Relaxed point defects in TaZn2N3 (Cmc21)

Each is one defect in a periodic cell, named by the atoms that it adds and removes. Nearby atoms may have rearranged, and its site needn't be the most stable one. Unless it was free, the lattice is the bulk crystal's, which may come from another functional.

One interstitial N atom (N37Ta12Zn24, charge +2, atomic moments summing to 0.7 μB), loosely relaxed in r2SCAN+rVV10:
73
Lattice="-9.762 0 0 -4.881 -8.5749 0 0 0 10.7259" pbc="T T T"
Ta -9.761 -6.682 0.026
Zn -11.438 -3.807 0.004
Ta -4.897 -3.825 0.02
Zn -12.951 -6.647 0.071
Zn -6.547 -6.62 0.072
Zn -8.082 -3.769 0.078
Zn -6.546 -0.909 0.068
N -9.766 -6.58 2.011
N -4.897 -3.72 2.004
N -9.774 -0.881 1.987
N -3.386 -0.887 1.987
N -13.07 -6.685 2.086
N -6.417 -6.659 2.092
N -11.342 -3.823 2.066
N -8.207 -3.807 2.1
N -6.463 -0.958 2.091
Zn -1.748 -1.9 2.201
Zn -11.429 -7.636 2.748
Zn -8.067 -7.604 2.705
Ta -4.863 -7.582 2.696
Zn -3.219 -4.786 2.706
Ta -9.768 -4.719 2.689
Zn -8.09 -1.921 2.708
Ta -4.889 -1.855 2.67
Zn -6.566 -4.769 2.751
N -1.805 -1.469 4.366
N -4.845 -7.666 4.693
N -8.166 -7.555 4.737
N -9.756 -4.808 4.683
N -3.375 -4.792 4.726
N -4.872 -1.957 4.664
N -11.299 -7.592 4.772
N -6.472 -4.719 4.771
N -8.174 -1.833 4.762
N -1.384 -2.373 5.049
Zn -12.953 -6.666 5.443
Ta -9.746 -6.665 5.377
Zn -6.541 -6.606 5.444
Ta -4.904 -3.829 5.372
Ta -9.664 -0.913 5.417
Zn -6.529 -0.891 5.444
Zn -8.089 -3.764 5.453
Zn -3.541 -0.741 5.514
Zn -11.515 -4.245 5.597
N -4.887 -3.734 7.347
N -6.421 -6.662 7.447
N -9.746 -6.597 7.353
N -6.416 -0.955 7.443
N -3.274 -0.956 7.443
N -9.701 -0.863 7.353
N -13.052 -6.655 7.453
N -11.332 -3.848 7.51
N -8.197 -3.802 7.453
Zn -11.425 -7.634 8.13
Zn -8.05 -7.621 8.126
Ta -4.853 -7.558 8.063
Zn -6.559 -4.773 8.127
Ta -9.73 -4.746 8.08
Zn -8.027 -1.935 8.139
Ta -4.859 -1.879 8.056
Zn -1.66 -1.939 8.113
Zn -3.234 -4.781 8.156
N -4.864 -7.661 10.035
N -4.88 -1.964 10.024
N -11.314 -7.602 10.136
N -8.186 -7.559 10.119
N -9.743 -4.819 10.053
N -6.453 -4.735 10.137
N -8.179 -1.875 10.134
N -1.55 -1.877 10.137
N -3.334 -4.75 10.153
Ta -9.739 -0.949 10.717
Zn -3.237 -0.882 10.677

One interstitial N atom (N37Ta12Zn24, charge -2, atomic moments summing to 0.8 μB), loosely relaxed in r2SCAN+rVV10:
73
Lattice="-9.762 0 0 -4.881 -8.5749 0 0 0 10.7259" pbc="T T T"
Ta -4.9 -3.872 0.041
Zn -11.444 -3.819 0.002
Ta -9.756 -6.731 0.062
Zn -6.511 -6.693 0.103
Zn -8.073 -3.802 0.076
Zn -6.582 -0.966 0.08
Zn -12.99 -6.712 0.158
N -9.476 -0.816 1.608
N -9.758 -6.645 2.043
N -11.367 -3.94 2.043
N -4.911 -3.81 2.02
N -3.407 -1.009 1.966
N -6.457 -6.742 2.122
N -8.214 -3.857 2.09
N -6.449 -1.014 2.086
N -13.127 -6.8 2.163
Zn -1.719 -2.034 2.352
Ta -9.77 -4.776 2.696
Zn -8.149 -1.923 2.711
Ta -4.898 -1.933 2.681
Zn -8.054 -7.765 2.78
Ta -4.973 -7.768 2.811
Zn -11.475 -7.699 2.759
Zn -6.58 -4.85 2.763
Zn -3.245 -4.912 2.757
N -1.003 -0.9 3.651
N -9.757 -4.83 4.68
N -4.861 -1.958 4.675
N -8.177 -1.89 4.748
N -11.281 -7.619 4.778
N -8.188 -7.602 4.794
N -4.774 -7.518 4.844
N -6.437 -4.718 4.771
N -3.301 -4.726 4.764
Ta -9.787 -0.927 5.299
Ta -9.748 -6.689 5.397
Zn -6.529 -6.625 5.425
Zn -8.086 -3.758 5.412
Ta -4.866 -3.821 5.378
Zn -6.565 -0.937 5.415
Zn -12.893 -6.608 5.452
Zn -11.427 -3.896 5.508
Zn -3.271 -0.895 5.502
N -1.67 -1.984 5.588
N -9.754 -6.629 7.379
N -6.47 -6.642 7.438
N -8.198 -3.839 7.432
N -4.867 -3.756 7.36
N -6.439 -0.956 7.434
N -12.997 -6.641 7.461
N -9.719 -0.821 7.47
N -11.312 -3.915 7.573
N -3.387 -0.917 7.578
Ta -4.849 -7.534 8.004
Zn -8.087 -1.929 8.021
Zn -1.663 -1.924 7.979
Zn -11.429 -7.654 8.14
Zn -8.053 -7.61 8.138
Ta -9.722 -4.784 8.103
Zn -6.559 -4.777 8.121
Ta -4.911 -1.897 8.09
Zn -3.214 -4.804 8.183
N -4.856 -7.608 9.96
N -8.116 -1.977 10.024
N -9.732 -4.879 10.087
N -6.449 -4.796 10.148
N -4.907 -2.02 10.064
N -1.577 -1.951 10.083
N -11.318 -7.64 10.167
N -8.18 -7.605 10.156
N -3.337 -4.803 10.189
Ta -9.694 -0.971 10.481
Zn -3.195 -0.96 10.681

One interstitial Zn atom (N36Ta12Zn25, charge +1, atomic moments summing to 0.7 μB), loosely relaxed in r2SCAN+rVV10:
73
Lattice="-9.762 0 0 -4.881 -8.5749 0 0 0 10.7259" pbc="T T T"
Zn -8.026 -3.762 0.014
Ta -9.746 -0.956 0.021
Zn -6.585 -0.867 0.011
Zn -3.215 -0.837 0.083
Zn -11.247 -3.936 0.296
N -9.744 -6.578 1.945
N -4.856 -3.704 1.883
N -13.031 -6.632 1.995
N -6.413 -6.633 1.993
N -8.179 -3.801 2.029
N -6.436 -0.916 2.02
N -9.723 -0.845 2.017
N -3.292 -0.902 2.095
N -11.293 -3.809 2.23
Ta -4.84 -7.527 2.614
Zn -6.518 -4.745 2.65
Ta -4.876 -1.845 2.6
Zn -11.412 -7.61 2.693
Zn -8.04 -7.571 2.676
Zn -3.235 -4.769 2.698
Ta -9.692 -4.745 2.704
Zn -8.035 -1.918 2.675
Zn -1.655 -1.869 2.706
N -4.847 -7.61 4.587
N -4.903 -1.943 4.576
N -11.29 -7.595 4.714
N -8.167 -7.515 4.688
N -9.729 -4.81 4.685
N -3.343 -4.753 4.715
N -6.461 -4.731 4.673
N -8.152 -1.884 4.686
N -1.559 -1.858 4.82
Ta -9.683 -0.907 5.224
Zn -3.315 -0.839 5.202
Zn -12.934 -6.643 5.344
Zn -11.449 -3.839 5.253
Ta -4.917 -3.805 5.281
Ta -9.746 -6.675 5.355
Zn -6.526 -6.602 5.372
Zn -8.062 -3.757 5.387
Zn -6.541 -0.907 5.386
Zn -1.705 -1.804 7.101
N -4.946 -3.739 7.245
N -9.711 -0.878 7.212
N -9.763 -6.578 7.341
N -3.402 -0.846 7.277
N -13.064 -6.749 7.368
N -6.413 -6.673 7.389
N -11.372 -3.823 7.385
N -8.218 -3.818 7.4
N -6.471 -1.001 7.402
Zn -3.359 -4.896 7.892
Ta -4.873 -7.626 7.999
Zn -6.568 -4.774 8.042
Ta -9.763 -4.724 8.016
Ta -4.847 -1.863 8.011
Zn -11.417 -7.677 8.057
Zn -8.064 -7.602 8.063
Zn -8.096 -1.931 8.075
Zn -2.503 -2.939 9.049
N -4.86 -7.688 9.983
N -9.702 -4.809 10.001
N -4.925 -1.845 10.03
N -11.295 -7.567 10.06
N -8.153 -7.568 10.072
N -6.384 -4.702 10.053
N -3.205 -4.694 10.071
N -8.211 -1.874 10.091
N -1.552 -1.941 10.361
Ta -4.83 -3.757 10.625
Ta -9.732 -6.677 10.688
Zn -12.931 -6.624 10.707
Zn -6.514 -6.593 10.71

One interstitial Ta atom (N36Ta13Zn24, charge +5), loosely relaxed in r2SCAN+rVV10:
73
Lattice="-9.762 0 0 -4.881 -8.5749 0 0 0 10.7259" pbc="T T T"
Zn -6.533 -6.681 0.017
Zn -8.037 -3.761 0.019
Ta -4.927 -3.842 0.009
Zn -12.933 -6.719 0.071
Ta -9.667 -0.912 0.082
Zn -6.585 -0.894 0.082
Zn -3.258 -0.897 0.095
N -9.736 -6.655 1.889
N -6.377 -6.704 2.028
N -8.127 -3.793 2.025
N -4.925 -3.785 1.991
N -13.032 -6.725 2.109
N -9.71 -0.874 2.074
N -6.491 -0.944 2.081
N -11.288 -3.844 2.164
Zn -1.654 -1.878 2.245
N -3.353 -0.933 2.205
Zn -3.251 -4.825 2.261
Zn -8.051 -7.535 2.623
Ta -9.615 -4.808 2.562
Ta -4.967 -1.905 2.628
Zn -11.381 -7.636 2.749
Ta -4.844 -7.586 2.747
Zn -6.558 -4.839 2.693
Zn -8.079 -1.94 2.781
Zn -11.445 -3.903 4.218
N -9.712 -4.834 4.548
N -4.965 -1.958 4.628
Zn -3.26 -0.815 4.585
N -4.868 -7.693 4.746
N -8.211 -7.515 4.692
N -6.582 -4.829 4.709
N -11.345 -7.535 4.766
N -8.235 -1.872 4.805
N -1.678 -1.996 4.959
N -3.353 -4.474 5.059
Ta -5.147 -3.796 5.326
Ta -9.771 -6.651 5.355
Zn -6.568 -6.68 5.428
Zn -12.961 -6.551 5.439
Zn -8.174 -3.788 5.408
Ta -9.778 -0.974 5.411
Zn -6.603 -0.837 5.423
Ta -2.72 -2.855 6.431
N -4.714 -3.555 7.297
N -6.423 -6.72 7.419
N -13.052 -6.624 7.437
N -9.726 -6.57 7.362
N -8.17 -3.819 7.441
N -9.708 -0.89 7.378
N -6.432 -0.924 7.422
N -3.195 -1.172 7.454
N -11.346 -3.721 7.646
Zn -8.051 -7.687 8.033
Ta -4.83 -7.581 8.044
Zn -11.429 -7.602 8.079
Zn -6.668 -4.912 8.141
Ta -9.704 -4.74 8.069
Zn -8.033 -1.922 8.119
Ta -4.927 -1.794 8.164
Zn -3.289 -4.912 8.325
Zn -1.444 -1.682 8.474
N -8.162 -7.662 10.04
N -4.838 -7.673 10.014
N -9.702 -4.829 10.025
N -11.315 -7.625 10.081
N -6.438 -4.779 10.079
N -4.9 -1.96 10.123
N -8.186 -1.879 10.118
N -3.298 -4.761 10.265
N -1.534 -1.871 10.39
Ta -9.735 -6.737 10.646
Zn -11.376 -3.828 10.718

One interstitial Ta atom (N36Ta13Zn24, charge +4, atomic moments summing to 0.7 μB), loosely relaxed in r2SCAN+rVV10:
73
Lattice="-9.762 0 0 -4.881 -8.5749 0 0 0 10.7259" pbc="T T T"
Zn -6.532 -6.664 0.014
Ta -4.901 -3.857 0.03
Zn -11.399 -3.833 0.046
Zn -8.037 -3.762 0.014
Zn -12.933 -6.686 0.088
Ta -9.679 -0.918 0.071
Zn -6.579 -0.895 0.08
Zn -3.24 -0.893 0.086
N -9.753 -6.66 1.884
N -6.388 -6.702 2.027
N -8.148 -3.797 2.02
N -4.931 -3.788 2.01
N -13.052 -6.714 2.103
N -9.724 -0.884 2.062
N -6.501 -0.948 2.084
N -11.307 -3.861 2.171
N -3.353 -0.93 2.188
Zn -1.662 -1.897 2.307
Zn -8.064 -7.533 2.612
Ta -9.642 -4.812 2.558
Zn -3.303 -4.834 2.593
Ta -4.964 -1.903 2.618
Zn -11.402 -7.637 2.74
Ta -4.855 -7.597 2.736
Zn -6.581 -4.839 2.694
Zn -8.09 -1.945 2.781
Zn -11.37 -3.85 4.322
N -9.695 -4.844 4.549
N -4.94 -1.978 4.619
Zn -3.272 -0.793 4.581
N -4.884 -7.706 4.731
N -8.205 -7.496 4.683
N -6.59 -4.825 4.713
N -11.324 -7.574 4.759
N -3.352 -4.613 4.8
N -8.255 -1.876 4.802
N -1.698 -1.957 4.93
Ta -5.07 -3.854 5.263
Ta -9.77 -6.658 5.36
Zn -6.565 -6.671 5.438
Zn -12.951 -6.593 5.403
Zn -8.156 -3.786 5.421
Ta -9.801 -0.974 5.422
Zn -6.597 -0.881 5.423
Ta -2.802 -2.785 6.481
N -4.713 -3.578 7.235
N -6.404 -6.681 7.425
N -13.035 -6.645 7.404
N -9.724 -6.56 7.364
N -8.182 -3.808 7.449
N -9.691 -0.868 7.389
N -6.413 -0.933 7.424
N -3.19 -1.083 7.495
N -11.371 -3.743 7.605
Zn -8.028 -7.666 8.047
Ta -4.822 -7.565 8.048
Zn -11.414 -7.618 8.074
Zn -6.621 -4.849 8.122
Ta -9.722 -4.726 8.065
Zn -8.021 -1.916 8.123
Ta -4.927 -1.828 8.177
Zn -3.245 -4.928 8.283
Zn -1.439 -1.674 8.443
N -4.837 -7.668 10.02
N -9.713 -4.82 10.022
N -11.325 -7.623 10.08
N -8.163 -7.643 10.057
N -6.429 -4.765 10.082
N -8.184 -1.876 10.123
N -3.293 -4.758 10.215
N -4.885 -1.97 10.151
N -1.532 -1.881 10.362
Ta -9.744 -6.726 10.64

N in place of one Zn atom (N37Ta12Zn23, charge +1), loosely relaxed in r2SCAN+rVV10:
72
Lattice="-9.762 0 0 -4.881 -8.5749 0 0 0 10.7259" pbc="T T T"
Zn -6.549 -6.666 0.024
Zn -8.093 -3.792 0.028
Zn -6.638 -0.899 0.039
Zn -3.21 -0.935 0.033
Zn -11.315 -3.806 0.095
Ta -4.891 -3.847 0.051
N -13.024 -6.242 0.271
N -13.174 -6.324 1.582
N -9.778 -6.592 1.991
N -4.987 -3.707 1.996
N -9.797 -0.817 1.978
N -6.436 -6.709 2.076
N -11.314 -3.788 2.096
N -8.208 -3.825 2.061
N -3.357 -0.966 2.069
N -6.504 -0.933 2.067
Ta -4.808 -7.522 2.546
Zn -8.083 -7.66 2.738
Ta -9.759 -4.737 2.697
Zn -8.12 -1.929 2.718
Ta -4.928 -1.852 2.689
Zn -1.703 -1.889 2.743
Zn -11.243 -7.691 2.757
Zn -6.608 -4.796 2.774
Zn -3.215 -4.636 2.752
N -4.838 -7.638 4.506
N -11.361 -7.599 4.724
N -8.199 -7.601 4.744
N -9.756 -4.829 4.679
N -3.33 -4.737 4.728
N -4.895 -1.978 4.665
N -8.229 -1.895 4.729
N -1.577 -1.887 4.749
N -6.443 -4.737 4.777
Ta -9.777 -0.93 5.29
Ta -9.773 -6.696 5.356
Zn -12.981 -6.632 5.425
Zn -6.545 -6.645 5.39
Zn -11.44 -3.773 5.439
Zn -8.096 -3.773 5.434
Ta -4.885 -3.83 5.396
Zn -6.6 -0.928 5.409
Zn -3.216 -0.924 5.427
N -9.756 -6.623 7.32
N -9.777 -0.903 7.268
N -13.067 -6.725 7.442
N -6.428 -6.699 7.403
N -8.192 -3.838 7.445
N -4.833 -3.786 7.401
N -6.443 -1.019 7.406
N -3.33 -0.984 7.439
N -11.351 -3.864 7.461
Ta -4.889 -7.644 8.042
Ta -9.755 -4.765 8.034
Zn -11.446 -7.69 8.107
Zn -8.071 -7.662 8.083
Zn -3.169 -4.888 8.136
Zn -6.551 -4.81 8.085
Zn -8.095 -1.938 8.073
Ta -4.879 -1.903 8.06
Zn -1.68 -1.946 8.069
N -5.045 -7.814 9.977
N -11.107 -7.74 10.033
N -9.746 -4.844 10.005
N -8.137 -7.627 10.099
N -6.416 -4.758 10.143
N -4.86 -2.049 10.051
N -1.621 -1.982 10.104
N -8.226 -1.902 10.096
N -3.26 -5.004 10.414
Ta -9.722 -6.729 10.703
Ta -9.821 -1.021 10.703

N in place of one Zn atom (N37Ta12Zn23, charge +3), loosely relaxed in r2SCAN+rVV10:
72
Lattice="-9.762 0 0 -4.881 -8.5749 0 0 0 10.7259" pbc="T T T"
Zn -6.622 -6.725 0.007
Ta -9.792 -6.645 0.048
Ta -4.843 -3.966 0.017
Zn -8.046 -3.77 0.045
Zn -11.251 -3.748 0.088
Zn -6.6 -1.171 0.111
Zn -3.231 -0.97 0.061
N -12.584 -6.332 0.304
N -12.928 -6.566 1.638
N -4.93 -3.779 1.94
N -6.425 -6.715 2.03
N -9.673 -6.561 1.986
N -6.44 -0.937 2.05
N -9.78 -0.836 1.955
N -11.304 -3.826 2.058
N -8.169 -3.785 2.064
N -3.329 -0.978 2.074
Ta -4.811 -7.545 2.505
Zn -11.343 -7.638 2.681
Ta -9.714 -4.704 2.701
Zn -3.183 -4.698 2.721
Ta -4.886 -1.895 2.664
Zn -1.683 -1.911 2.73
Zn -8.041 -7.684 2.763
Zn -6.585 -4.813 2.753
Zn -8.085 -1.904 2.755
N -4.851 -7.634 4.466
N -4.889 -1.977 4.637
N -11.328 -7.579 4.68
N -9.737 -4.815 4.673
N -3.324 -4.733 4.694
N -1.563 -1.883 4.73
N -8.195 -7.596 4.755
N -6.436 -4.738 4.753
N -8.201 -1.861 4.754
Ta -9.761 -6.679 5.35
Zn -12.99 -6.642 5.336
Ta -9.776 -0.914 5.281
Zn -6.541 -6.639 5.382
Zn -11.426 -3.763 5.39
Zn -8.073 -3.753 5.411
Ta -4.887 -3.827 5.363
Zn -6.555 -0.905 5.39
Zn -3.209 -0.928 5.411
N -9.796 -0.873 7.266
N -13.135 -6.69 7.383
N -6.482 -6.698 7.411
N -9.808 -6.616 7.352
N -11.314 -3.829 7.437
N -8.192 -3.829 7.432
N -4.862 -3.772 7.381
N -3.345 -0.992 7.437
N -6.446 -0.958 7.456
Zn -11.503 -7.626 7.862
Zn -3.166 -4.833 7.881
Ta -4.934 -7.625 8.04
Ta -9.741 -4.746 8.036
Zn -8.121 -1.917 8.034
Zn -8.113 -7.67 8.057
Zn -6.562 -4.804 8.068
Ta -4.885 -1.903 8.068
Zn -1.68 -1.921 8.053
N -5.052 -7.779 9.989
N -9.7 -4.834 10.042
N -8.348 -7.656 10.091
N -6.412 -4.793 10.146
N -4.875 -2.089 10.068
N -1.628 -1.954 10.09
N -8.222 -1.885 10.056
N -11.708 -7.154 10.429
N -3.245 -5.233 10.41
Ta -9.817 -0.994 10.685

N in place of one Zn atom (N37Ta12Zn23, charge -1), loosely relaxed in r2SCAN+rVV10:
72
Lattice="-9.762 0 0 -4.881 -8.5749 0 0 0 10.7259" pbc="T T T"
Zn -11.458 -3.823 0.009
Zn -6.605 -0.908 0.01
N -13.248 -6.825 1.252
N -9.755 -6.596 1.965
N -11.263 -3.771 2.033
N -8.169 -3.827 2.039
N -4.838 -3.76 2.011
N -3.336 -0.955 2.038
N -9.78 -0.904 1.953
N -6.455 -6.668 2.053
N -6.464 -0.959 2.053
N -12.932 -6.503 2.446
Ta -4.907 -7.612 2.579
Ta -4.886 -1.884 2.646
Zn -8.085 -7.646 2.698
Zn -6.537 -4.776 2.711
Ta -9.73 -4.732 2.651
Zn -8.096 -1.933 2.695
Zn -1.684 -1.887 2.696
Zn -11.192 -7.712 2.788
Zn -3.11 -4.501 2.845
N -4.878 -7.705 4.619
N -9.758 -4.827 4.632
N -4.88 -1.958 4.625
N -8.21 -7.604 4.717
N -6.446 -4.752 4.726
N -8.2 -1.901 4.707
N -1.592 -1.901 4.714
N -11.332 -7.621 4.755
N -3.31 -4.729 4.794
Ta -9.765 -6.685 5.349
Ta -9.776 -0.979 5.304
Zn -12.994 -6.661 5.385
Zn -6.55 -6.652 5.366
Zn -11.426 -3.766 5.439
Zn -8.085 -3.785 5.392
Ta -4.902 -3.815 5.352
Zn -6.58 -0.941 5.409
Zn -3.212 -0.924 5.404
N -9.768 -6.61 7.312
N -4.905 -3.741 7.314
N -9.776 -0.923 7.272
N -13.076 -6.692 7.392
N -6.47 -6.692 7.368
N -11.324 -3.838 7.424
N -8.195 -3.828 7.4
N -6.445 -0.984 7.406
N -3.326 -0.976 7.419
Ta -4.904 -7.624 7.969
Ta -9.753 -4.748 8.018
Ta -4.886 -1.889 8.047
Zn -11.496 -7.654 8.121
Zn -8.09 -7.654 8.087
Zn -3.189 -4.851 8.111
Zn -6.559 -4.811 8.068
Zn -8.091 -1.937 8.063
Zn -1.681 -1.94 8.074
N -5.059 -7.792 9.874
N -11.198 -7.689 10.05
N -9.76 -4.815 9.986
N -3.348 -4.606 10.047
N -4.915 -1.967 10.023
N -8.181 -7.603 10.095
N -6.454 -4.765 10.073
N -8.215 -1.898 10.07
N -1.579 -1.927 10.092
Ta -9.776 -6.699 10.679
Zn -6.536 -6.655 10.706
Zn -8.087 -3.795 10.721
Ta -4.892 -3.841 10.717
Ta -9.79 -0.976 10.671
Zn -3.212 -0.93 10.71

N in place of one Zn atom (N37Ta12Zn23, charge -3), loosely relaxed in r2SCAN+rVV10:
72
Lattice="-9.762 0 0 -4.881 -8.5749 0 0 0 10.7259" pbc="T T T"
Zn -6.485 -6.621 0.015
Zn -11.395 -3.741 0.032
Zn -6.575 -0.852 0.04
N -13.597 -6.971 1.061
N -9.765 -6.614 1.975
N -8.195 -3.82 2.025
N -4.843 -3.77 2.003
N -9.854 -0.968 2.008
N -3.342 -0.983 2.028
N -6.587 -6.664 2.054
N -11.302 -3.836 2.055
N -6.454 -1.002 2.058
N -12.925 -6.668 2.344
Ta -4.937 -7.587 2.494
Zn -8.133 -7.676 2.706
Ta -9.743 -4.756 2.65
Zn -6.555 -4.784 2.681
Zn -8.13 -1.918 2.675
Ta -4.879 -1.905 2.66
Zn -1.704 -1.949 2.695
Zn -11.345 -7.701 2.759
Zn -3.167 -4.761 2.751
N -4.851 -7.704 4.645
N -9.74 -4.826 4.635
N -4.861 -1.963 4.647
N -8.201 -7.638 4.734
N -6.436 -4.747 4.709
N -8.169 -1.907 4.699
N -1.596 -1.908 4.714
N -11.288 -7.633 4.791
N -3.296 -4.737 4.786
Zn -6.523 -6.67 5.298
Ta -4.879 -3.827 5.339
Ta -9.763 -0.982 5.264
Zn -12.982 -6.677 5.355
Ta -9.742 -6.69 5.352
Zn -11.424 -3.774 5.409
Zn -8.068 -3.785 5.385
Zn -6.558 -0.947 5.407
Zn -3.195 -0.942 5.432
N -9.766 -0.942 7.231
N -6.485 -6.652 7.307
N -9.738 -6.591 7.318
N -4.889 -3.736 7.305
N -13.05 -6.674 7.387
N -11.294 -3.81 7.41
N -8.179 -3.804 7.4
N -6.424 -0.984 7.413
N -3.304 -0.974 7.454
Ta -4.914 -7.613 7.872
Ta -9.736 -4.732 8.016
Zn -11.473 -7.639 8.103
Zn -8.057 -7.634 8.097
Zn -6.544 -4.8 8.058
Zn -3.161 -4.84 8.084
Zn -8.092 -1.91 8.071
Ta -4.872 -1.896 8.069
Zn -1.641 -1.923 8.132
N -5.159 -7.769 9.726
N -11.149 -7.661 10.02
N -9.727 -4.779 9.983
N -3.272 -4.467 9.983
N -4.916 -1.946 10.041
N -8.159 -7.566 10.093
N -6.425 -4.729 10.051
N -8.187 -1.839 10.082
N -1.491 -1.836 10.141
Ta -9.757 -6.672 10.686
Ta -4.837 -3.845 10.709
Zn -8.052 -3.745 10.722
Zn -3.173 -0.895 10.715
Ta -9.705 -0.836 10.722

N in place of one Zn atom (N37Ta12Zn23, charge +2, atomic moments summing to 0.8 μB), loosely relaxed in r2SCAN+rVV10:
72
Lattice="-9.762 0 0 -4.881 -8.5749 0 0 0 10.7259" pbc="T T T"
Zn -6.631 -6.719 -0.001
Ta -9.798 -6.621 0.046
Zn -8.026 -3.748 0.047
Zn -11.344 -3.8 0.075
Zn -6.648 -0.964 0.076
Zn -3.243 -0.968 0.051
N -12.612 -6.404 0.223
N -12.929 -6.61 1.599
N -4.893 -3.788 1.923
N -6.42 -6.717 2.024
N -9.687 -6.561 1.994
N -6.429 -0.931 2.044
N -9.778 -0.843 1.953
N -11.283 -3.824 2.076
N -8.152 -3.788 2.069
N -3.325 -0.976 2.071
Ta -4.795 -7.546 2.489
Ta -4.882 -1.905 2.646
Zn -11.352 -7.627 2.689
Zn -6.551 -4.809 2.733
Zn -3.157 -4.752 2.703
Ta -9.702 -4.705 2.709
Zn -8.066 -1.9 2.743
Zn -1.679 -1.918 2.725
Zn -8.041 -7.679 2.759
N -4.831 -7.633 4.466
N -4.889 -1.983 4.628
N -11.331 -7.579 4.689
N -9.735 -4.819 4.686
N -6.423 -4.739 4.745
N -3.317 -4.741 4.689
N -1.561 -1.884 4.73
N -8.201 -7.593 4.759
N -8.19 -1.86 4.75
Ta -9.769 -0.913 5.271
Ta -9.772 -6.682 5.367
Zn -12.986 -6.644 5.371
Zn -6.536 -6.643 5.372
Zn -11.429 -3.769 5.402
Zn -8.063 -3.755 5.404
Ta -4.872 -3.831 5.365
Zn -6.55 -0.894 5.421
Zn -3.209 -0.93 5.407
N -9.801 -0.879 7.255
N -13.145 -6.693 7.4
N -6.497 -6.698 7.403
N -9.828 -6.609 7.368
N -11.332 -3.84 7.446
N -8.191 -3.822 7.425
N -4.857 -3.769 7.384
N -3.348 -0.987 7.437
N -6.448 -0.928 7.48
Ta -4.947 -7.629 8.033
Zn -3.173 -4.853 8.005
Ta -9.744 -4.736 8.04
Zn -8.119 -1.911 8.041
Zn -8.133 -7.662 8.061
Zn -11.53 -7.602 8.053
Zn -6.562 -4.802 8.068
Ta -4.892 -1.899 8.072
Zn -1.688 -1.927 8.058
N -5.076 -7.797 9.975
N -9.696 -4.812 10.04
N -8.362 -7.65 10.095
N -6.408 -4.794 10.14
N -4.886 -2.079 10.065
N -1.64 -1.974 10.096
N -8.223 -1.874 10.063
N -11.665 -7.258 10.335
N -3.175 -5.178 10.369
Ta -4.821 -3.971 10.716
Ta -9.834 -1.01 10.681

N in place of one Zn atom (N37Ta12Zn23, charge -2, atomic moments summing to 0.7 μB), loosely relaxed in r2SCAN+rVV10:
72
Lattice="-9.762 0 0 -4.881 -8.5749 0 0 0 10.7259" pbc="T T T"
Zn -6.508 -6.646 0.009
Zn -11.432 -3.8 0.03
Zn -6.603 -0.876 0.034
N -13.422 -6.903 1.166
N -9.761 -6.607 1.977
N -8.187 -3.819 2.037
N -4.845 -3.749 2.012
N -3.336 -0.959 2.036
N -9.811 -0.922 1.968
N -6.502 -6.656 2.064
N -11.29 -3.798 2.054
N -6.461 -0.962 2.065
N -12.946 -6.585 2.428
Ta -4.925 -7.607 2.572
Zn -8.104 -7.649 2.702
Zn -6.546 -4.768 2.702
Ta -9.742 -4.743 2.653
Zn -8.107 -1.922 2.688
Ta -4.883 -1.88 2.66
Zn -1.691 -1.91 2.695
Zn -11.305 -7.674 2.782
Zn -3.149 -4.644 2.807
N -4.861 -7.71 4.648
N -9.751 -4.825 4.635
N -4.871 -1.955 4.641
N -8.2 -7.62 4.726
N -6.441 -4.75 4.722
N -8.186 -1.906 4.707
N -1.593 -1.899 4.715
N -11.303 -7.628 4.791
N -3.306 -4.732 4.806
Zn -6.534 -6.661 5.335
Ta -4.892 -3.816 5.347
Ta -9.769 -0.985 5.298
Zn -12.985 -6.669 5.379
Ta -9.748 -6.686 5.355
Zn -11.425 -3.77 5.42
Zn -8.078 -3.787 5.391
Zn -6.569 -0.945 5.411
Zn -3.206 -0.93 5.421
N -6.468 -6.677 7.343
N -9.743 -6.603 7.319
N -4.904 -3.738 7.31
N -9.772 -0.938 7.265
N -13.062 -6.689 7.402
N -11.309 -3.832 7.414
N -8.188 -3.82 7.403
N -6.438 -0.988 7.412
N -3.319 -0.974 7.441
Ta -4.904 -7.625 7.939
Ta -9.745 -4.745 8.021
Zn -11.471 -7.647 8.107
Zn -8.066 -7.645 8.102
Zn -6.551 -4.808 8.066
Zn -3.182 -4.845 8.093
Zn -8.089 -1.93 8.073
Ta -4.883 -1.897 8.064
Zn -1.671 -1.943 8.098
N -5.106 -7.795 9.818
N -11.161 -7.684 10.029
N -9.748 -4.803 9.99
N -3.316 -4.515 10.003
N -4.932 -1.953 10.038
N -8.161 -7.588 10.104
N -6.44 -4.757 10.066
N -8.208 -1.879 10.079
N -1.558 -1.904 10.11
Ta -9.766 -6.692 10.688
Zn -8.072 -3.781 10.725
Ta -4.868 -3.84 10.714
Ta -9.776 -0.937 10.681
Zn -3.213 -0.921 10.714
